Relaxed surfaces of Te4O9 (R-3)

Miller indices refer to the conventional cell with roughly a = 9.3 Å, c = 14.5 Å. A slab's termination, or an adsorbate's site, needn't be the most stable one. Unless it was free, the lattice is the bulk crystal's, which may come from another functional.

A (0001) slab (54 O and 24 Te atoms), relaxed in r2SCAN+rVV10:
78
Lattice="9.3156 0 0 -4.6578 8.0676 0 0 0 26.6002" pbc="T T F"
O -0.608 1.422 7.091
O 3.731 6.83 7.091
O -3.123 7.884 7.091
Te -1.395 3.225 7.344
Te 2.562 5.247 7.344
Te -1.168 7.663 7.344
O 3.697 1.491 7.481
O 6.176 2.456 7.481
O 4.101 4.12 7.481
O 1.293 3.611 7.855
O -2.177 5.142 7.855
O 0.884 7.382 7.855
Te 0 0 8.193
Te 4.658 2.689 8.681
O -0.939 3.213 9.184
O 2.345 5.648 9.184
O -1.406 7.275 9.184
O 7.801 0.292 9.392
O 1.01 1.165 9.392
O 5.162 6.61 9.392
Te 1.115 3.054 9.663
Te -2.571 5.576 9.663
Te 1.456 7.506 9.663
O 5.303 1.291 9.8
O 3.124 2.829 9.8
O 5.546 3.947 9.8
O -0.895 4.131 11.971
O 1.528 5.227 11.971
O -0.633 6.777 11.971
Te 3.243 0.568 12.129
Te 7.203 2.525 12.129
Te 3.528 4.975 12.129
O -0.537 1.448 12.315
O 3.673 6.879 12.315
O -3.136 7.809 12.315
O 6 0.845 12.631
O 2.389 2.45 12.631
O 5.584 4.773 12.631
Te 0 5.378 13.098
Te 0 0 13.502
O 3.731 0.605 13.969
O 6.926 2.929 13.969
O 3.316 4.534 13.969
O 0.537 3.931 14.285
O -1.522 5.637 14.285
O 0.985 6.567 14.285
Te 5.788 0.403 14.472
Te 2.113 2.854 14.472
Te 6.073 4.811 14.472
O 7.788 0.151 14.629
O 0.895 1.248 14.629
O 5.291 6.669 14.629
O 3.77 1.431 16.8
O 6.191 2.549 16.8
O 4.012 4.087 16.8
Te -1.115 2.325 16.937
Te 3.202 5.94 16.937
Te -2.087 7.87 16.937
O -1.01 4.213 17.208
O 1.514 5.086 17.208
O -0.504 6.836 17.208
O 0.939 2.166 17.417
O -3.252 6.171 17.417
O 2.313 7.798 17.417
Te 4.658 2.689 17.92
Te 0 5.378 18.407
O 2.177 0.236 18.745
O 8.023 1.768 18.745
O 3.774 6.064 18.745
O 5.215 1.258 19.119
O 3.14 2.923 19.119
O 5.619 3.887 19.119
Te 6.753 0.131 19.256
Te 1.395 2.154 19.256
Te 5.826 5.783 19.256
O 0.608 3.957 19.509
O -1.535 5.562 19.509
O 0.927 6.616 19.509

A (0001) slab (90 O and 40 Te atoms), relaxed in r2SCAN+rVV10 with the first 52 atoms held:
130
Lattice="9.3156 0 0 -4.6578 8.0676 0 0 0 36.2602" pbc="T T F"
Te 0 0 13.52
O 3.727 0.599 13.967
O 6.933 2.928 13.967
O 3.313 4.54 13.967
O 0.531 3.932 14.267
O -1.518 5.641 14.267
O 0.987 6.562 14.267
Te 5.785 0.393 14.467
Te 2.105 2.861 14.467
Te 6.083 4.814 14.467
O 7.786 0.148 14.64
O 0.893 1.25 14.64
O 5.294 6.669 14.64
O 3.765 1.439 16.79
O 6.187 2.541 16.79
O 4.021 4.088 16.79
Te -1.128 2.297 16.963
Te 3.233 5.943 16.963
Te -2.105 7.896 16.963
O -0.987 4.195 17.163
O 1.518 5.116 17.163
O -0.531 6.824 17.163
O 0.931 2.09 17.463
O -3.313 6.216 17.463
O 2.382 7.828 17.463
Te 4.658 2.689 17.91
Te 0 5.378 18.35
O 2.276 0.239 18.797
O 7.971 1.851 18.797
O 3.727 5.977 18.797
O 5.189 1.243 19.097
O 3.14 2.952 19.097
O 5.644 3.872 19.097
Te 6.763 0.172 19.297
Te 1.425 2.125 19.297
Te 5.785 5.771 19.297
O 0.636 3.98 19.47
O -1.53 5.527 19.47
O 0.893 6.629 19.47
O -0.636 1.399 21.62
O 3.765 6.817 21.62
O -3.128 7.919 21.62
Te -1.425 3.254 21.793
Te 2.553 5.207 21.793
Te -1.128 7.675 21.793
O 3.671 1.506 21.993
O 6.176 2.426 21.993
O 4.126 4.135 21.993
O 1.345 3.527 22.293
O -2.276 5.139 22.293
O 0.931 7.469 22.293
Te 0 0 22.74
O -0.606 1.421 7.086
O 3.73 6.832 7.086
O -3.124 7.882 7.086
Te -1.395 3.223 7.344
Te 2.564 5.248 7.344
Te -1.169 7.664 7.344
O 3.695 1.493 7.481
O 6.175 2.454 7.481
O 4.103 4.121 7.481
O 1.291 3.612 7.855
O -2.176 5.143 7.855
O 0.884 7.38 7.855
Te 0 0 8.188
Te 4.658 2.689 8.682
O -0.941 3.206 9.184
O 2.352 5.649 9.184
O -1.411 7.28 9.184
O 7.803 0.297 9.387
O 1.014 1.162 9.387
O 5.157 6.609 9.387
Te 1.115 3.05 9.662
Te -2.573 5.577 9.662
Te 1.459 7.508 9.662
O 5.302 1.291 9.801
O 3.125 2.83 9.801
O 5.546 3.947 9.801
O -0.897 4.13 11.955
O 1.529 5.226 11.955
O -0.633 6.779 11.955
Te 3.236 0.566 12.128
Te 7.208 2.519 12.128
Te 3.53 4.983 12.128
O -0.531 1.447 12.327
O 3.671 6.884 12.327
O -3.139 7.804 12.327
O 6.003 0.84 12.631
O 2.384 2.449 12.631
O 5.586 4.778 12.631
Te 0 5.378 13.079
Te 4.658 2.689 23.181
O -0.929 3.289 23.629
O 2.274 5.619 23.629
O -1.345 7.227 23.629
O 7.797 0.263 23.933
O 0.987 1.183 23.933
O 5.189 6.621 23.933
Te 1.128 3.085 24.132
Te -2.55 5.548 24.132
Te 1.422 7.502 24.132
O 5.291 1.289 24.305
O 3.129 2.842 24.305
O 5.554 3.937 24.305
O -0.889 4.121 26.459
O 1.533 5.237 26.459
O -0.645 6.777 26.459
Te 3.199 0.56 26.598
Te 7.231 2.49 26.598
Te 3.543 5.017 26.598
O -0.499 1.459 26.873
O 3.644 6.906 26.873
O -3.145 7.771 26.873
O 6.068 0.788 27.076
O 2.306 2.418 27.076
O 5.599 4.861 27.076
Te 0 5.378 27.579
Te 0 0 28.072
O 3.774 0.687 28.405
O 6.833 2.924 28.405
O 3.366 4.456 28.405
O 0.555 3.947 28.779
O -1.517 5.614 28.779
O 0.962 6.575 28.779
Te 5.827 0.403 28.916
Te 2.094 2.82 28.916
Te 6.053 4.845 28.916
O 7.781 0.186 29.174
O 0.928 1.236 29.174
O 5.264 6.646 29.174
